Relaxed structures: Pm-3m MgAg(111) on P63/mmc Ru(0001)

1 cell of MgAg(111) on 3 of Ru(0001), with [1-10] along [1-100]; the film is strained by +0.6% and +0.6% in the plane and −0.1% along its normal. The learned potential PET-MAD placed the film on the substrate, for up to three pairs of terminations. DFT then relaxed up to 6 Å on each side of the interface, with the rest of the substrate held and the rest of the film rigid, and the same atoms of each slab alone.

The interface (7 Ag, 7 Mg and 18 Ru atoms), relaxed in r2SCAN+rVV10:
32
Lattice="0 4.6751 0 -4.0487 -2.3375 0 0 0 38.4" pbc="T T F"
Ru -4.048 -0.78 6.945
Ru -2.698 1.557 6.945
Ru -1.349 3.895 6.945
Ru -2.699 -1.558 8.997
Ru -1.349 0.78 8.997
Ru 0 3.117 8.997
Ru -2.7 1.557 11.148
Ru -0.001 1.557 11.148
Ru -1.35 3.895 11.148
Ru -4.044 0.775 13.299
Ru -1.345 0.773 13.3
Ru -2.694 3.114 13.301
Ru -4.045 -0.779 15.416
Ru -2.696 1.554 15.433
Ru -1.343 3.891 15.431
Ru -2.712 -1.564 17.482
Ru -4.024 0.755 17.487
Ru -1.335 0.794 17.477
Ag -1.339 3.894 19.719
Mg -2.69 1.558 19.975
Ag -4.041 -0.778 21.069
Mg -1.337 -0.768 22.285
Ag -2.688 1.563 22.995
Mg -4.038 -0.772 23.997
Ag -1.335 -0.764 24.988
Mg -2.684 1.573 25.936
Ag -4.035 -0.765 26.874
Mg -1.336 -0.765 27.786
Ag -2.686 1.573 28.733
Mg -4.033 -0.764 29.733
Ag -1.331 -0.763 30.559
Mg -2.683 1.577 31.509

The strained slab of Pm-3m MgAg(111) alone (7 Ag and 7 Mg atoms), relaxed in r2SCAN+rVV10:
14
Lattice="0 4.6751 0 -4.0487 -2.3375 0 0 0 25.6" pbc="T T F"
Ag -1.347 3.895 6.844
Mg -2.697 1.556 7.489
Ag -0.008 1.539 8.256
Mg -1.345 -0.777 9.472
Ag -2.688 1.57 10.349
Mg -4.042 -0.774 11.211
Ag -1.346 3.897 12.224
Mg -2.695 1.559 13.172
Ag -4.046 -0.779 14.111
Mg -1.347 3.896 15.022
Ag -2.697 1.559 15.969
Mg -4.044 -0.778 16.969
Ag -1.342 3.898 17.795
Mg -2.694 1.562 18.745

The interface (7 Ag, 7 Mg and 18 Ru atoms), relaxed in r2SCAN+rVV10:
32
Lattice="0 4.6751 0 -4.0487 -2.3375 0 0 0 38.4" pbc="T T F"
Ru -4.048 -0.78 7.092
Ru -2.698 1.557 7.092
Ru -1.349 3.895 7.092
Ru -2.699 -1.558 9.144
Ru -1.349 0.78 9.144
Ru 0 3.117 9.144
Ru -2.7 1.557 11.296
Ru -0.001 1.557 11.296
Ru -1.35 3.895 11.296
Ru -4.043 0.775 13.448
Ru -1.343 0.775 13.447
Ru -2.694 3.112 13.447
Ru -4.042 -0.784 15.566
Ru -2.692 1.553 15.59
Ru -1.346 3.889 15.563
Ru -2.689 -1.519 17.631
Ru -1.297 0.748 17.63
Ru -0.031 3.082 17.627
Mg -2.7 1.549 19.747
Ag -0.001 1.551 20.107
Mg -1.353 3.887 21.13
Ag -2.712 1.54 22.369
Mg -0.012 1.542 23.041
Ag -1.36 3.884 24.058
Mg -2.702 1.556 25.053
Ag -0.003 1.556 26.001
Mg -1.352 3.893 26.986
Ag -2.702 1.556 27.854
Mg -0.002 1.557 28.747
Ag -1.35 -0.777 29.946
Mg -2.699 1.56 30.692
Ag -4.047 -0.778 31.371

The strained slab of Pm-3m MgAg(111) alone (7 Ag and 7 Mg atoms), relaxed in r2SCAN+rVV10:
14
Lattice="0 4.6751 0 -4.0487 -2.3375 0 0 0 25.6" pbc="T T F"
Mg -2.705 1.555 6.866
Ag -0.017 1.536 7.762
Mg -1.366 3.874 8.56
Ag -2.711 1.545 9.649
Mg -0.018 1.534 10.537
Ag -1.376 3.857 11.433
Mg -2.715 1.538 12.434
Ag -0.016 1.538 13.382
Mg -1.365 3.875 14.366
Ag -2.715 1.538 15.234
Mg -0.016 1.539 16.128
Ag -1.364 3.88 17.326
Mg -2.712 1.542 18.072
Ag -0.012 1.542 18.751
